Relaxed surfaces of LiBC (P63/mmc)

Miller indices refer to the conventional cell with roughly a = 2.7 Å, c = 7.0 Å. A slab's termination, or an adsorbate's site, needn't be the most stable one. Unless it was free, the lattice is the bulk crystal's, which may come from another functional.

A (0001) slab with H added as an adsorbate (B32C32HLi32), relaxed in r2SCAN with the first 52 atoms held:
97
Lattice="5.4796 4.7455 0 -5.4796 4.7455 0 0 0 28.0652" pbc="T T F"
Li -2.74 4.697 6.147
Li 0 4.697 6.147
Li 2.74 4.697 6.147
Li 0 9.443 6.147
B 0 1.611 7.482
C -4.11 5.542 7.483
C -1.37 5.542 7.483
C 1.37 5.542 7.483
C 4.11 5.542 7.483
B -2.74 6.356 7.482
B 0 6.356 7.482
B 2.74 6.356 7.482
C -2.74 3.169 7.585
C 0 3.169 7.585
C 2.74 3.169 7.585
B -4.11 3.934 7.566
B -1.37 3.934 7.566
B 1.37 3.934 7.566
B 4.11 3.934 7.566
C 0 7.914 7.585
Li 0 0 9.28
Li -1.37 2.375 9.267
Li 1.37 2.375 9.267
Li -2.74 4.745 9.28
Li 0 4.745 9.28
Li 2.74 4.745 9.28
Li -1.37 7.12 9.267
Li 1.37 7.12 9.267
C 0 1.582 11.031
B -2.74 3.164 11.032
B 0 3.164 11.032
B 2.74 3.164 11.032
C -4.11 3.955 11.035
C -1.37 3.955 11.035
C 1.37 3.955 11.035
C 4.11 3.955 11.035
B -4.11 5.537 11.031
B -1.37 5.537 11.031
B 1.37 5.537 11.031
B 4.11 5.537 11.031
C -2.74 6.327 11.031
C 0 6.327 11.031
C 2.74 6.327 11.031
B 0 7.909 11.032
Li 0 0 12.782
Li -1.37 2.372 12.784
Li 1.37 2.372 12.784
Li -2.74 4.746 12.782
Li 0 4.746 12.782
Li 2.74 4.746 12.782
Li -1.37 7.118 12.784
Li 1.37 7.118 12.784
B 0 1.581 14.525
C -2.74 3.162 14.525
C 0 3.162 14.511
C 2.74 3.162 14.525
B -4.109 3.954 14.535
B -1.369 3.953 14.528
B 1.369 3.953 14.528
B 4.109 3.954 14.535
C -4.11 5.535 14.523
C -1.37 5.535 14.528
C 1.37 5.535 14.528
C 4.11 5.535 14.523
B -2.739 6.326 14.532
B 0 6.327 14.535
B 2.739 6.326 14.532
C 0 7.908 14.53
Li 0 0.004 16.331
Li -1.37 2.365 16.304
Li 1.37 2.365 16.304
Li -2.735 4.74 16.333
Li 0 4.748 16.317
Li 2.735 4.74 16.333
Li -1.371 7.119 16.327
Li 1.371 7.119 16.327
C 0 1.58 18.003
B -2.727 3.178 18.033
B 0 3.174 17.97
B 2.727 3.178 18.033
C -4.105 3.95 18.014
C -1.365 3.946 17.967
C 1.365 3.946 17.967
C 4.105 3.95 18.014
B 0 7.929 18.043
B -4.115 5.522 18.09
B -1.372 5.506 18.103
B 1.372 5.506 18.103
B 4.115 5.522 18.09
C -2.744 6.323 18.096
C 0 6.323 18.109
C 2.744 6.323 18.096
Li -1.403 7.154 19.524
Li 1.403 7.154 19.524
Li -1.215 2.448 19.702
Li 1.215 2.448 19.702
H 0 2.539 21.005

A (0001) slab with H added as an adsorbate (B32C32HLi32), relaxed in r2SCAN with the first 52 atoms held:
97
Lattice="5.4796 4.7455 0 -5.4796 4.7455 0 0 0 28.0652" pbc="T T F"
Li -2.74 4.697 6.147
Li 0 4.697 6.147
Li 2.74 4.697 6.147
Li 0 9.443 6.147
B 0 1.611 7.482
C -4.11 5.542 7.483
C -1.37 5.542 7.483
C 1.37 5.542 7.483
C 4.11 5.542 7.483
B -2.74 6.356 7.482
B 0 6.356 7.482
B 2.74 6.356 7.482
C -2.74 3.169 7.585
C 0 3.169 7.585
C 2.74 3.169 7.585
B -4.11 3.934 7.566
B -1.37 3.934 7.566
B 1.37 3.934 7.566
B 4.11 3.934 7.566
C 0 7.914 7.585
Li 0 0 9.28
Li -1.37 2.375 9.267
Li 1.37 2.375 9.267
Li -2.74 4.745 9.28
Li 0 4.745 9.28
Li 2.74 4.745 9.28
Li -1.37 7.12 9.267
Li 1.37 7.12 9.267
C 0 1.582 11.031
B -2.74 3.164 11.032
B 0 3.164 11.032
B 2.74 3.164 11.032
C -4.11 3.955 11.035
C -1.37 3.955 11.035
C 1.37 3.955 11.035
C 4.11 3.955 11.035
B -4.11 5.537 11.031
B -1.37 5.537 11.031
B 1.37 5.537 11.031
B 4.11 5.537 11.031
C -2.74 6.327 11.031
C 0 6.327 11.031
C 2.74 6.327 11.031
B 0 7.909 11.032
Li 0 0 12.782
Li -1.37 2.372 12.784
Li 1.37 2.372 12.784
Li -2.74 4.746 12.782
Li 0 4.746 12.782
Li 2.74 4.746 12.782
Li -1.37 7.118 12.784
Li 1.37 7.118 12.784
B 0 1.584 14.546
C 0 3.165 14.537
C 2.739 3.165 14.537
B -1.368 3.955 14.545
B 1.37 3.955 14.535
B 4.108 3.955 14.545
B -2.74 6.33 14.546
B -0.002 6.327 14.548
B 2.741 6.327 14.548
C -2.739 3.163 14.569
B -4.11 3.955 14.571
C -4.11 5.539 14.572
C -1.372 5.536 14.552
C 1.37 5.538 14.554
C 4.111 5.536 14.552
C 0 7.908 14.569
Li 1.37 7.072 16.245
Li -1.376 2.381 16.286
Li 1.37 2.395 16.261
Li 0 4.739 16.29
Li 2.74 4.739 16.29
Li -2.706 4.766 16.279
Li 5.446 4.766 16.279
Li -1.364 7.126 16.286
B 0.001 3.191 17.985
B 2.739 3.191 17.985
C -1.375 3.949 17.989
C 4.115 3.949 17.989
C 1.37 3.96 17.955
C 0.003 1.596 18.064
B -2.705 3.158 18.054
B -1.378 5.514 18.085
B 1.37 5.51 18.072
B 4.118 5.514 18.085
B -4.11 5.584 18.072
C -2.743 6.341 18.064
C -0.009 6.324 18.089
C 2.749 6.324 18.089
B -0.035 7.904 18.054
C -4.11 3.958 18.182
H -4.11 4.263 19.273
Li -1.33 2.408 19.543
Li 1.37 2.502 19.517
Li -1.41 7.153 19.543
Li 1.37 7.006 19.589
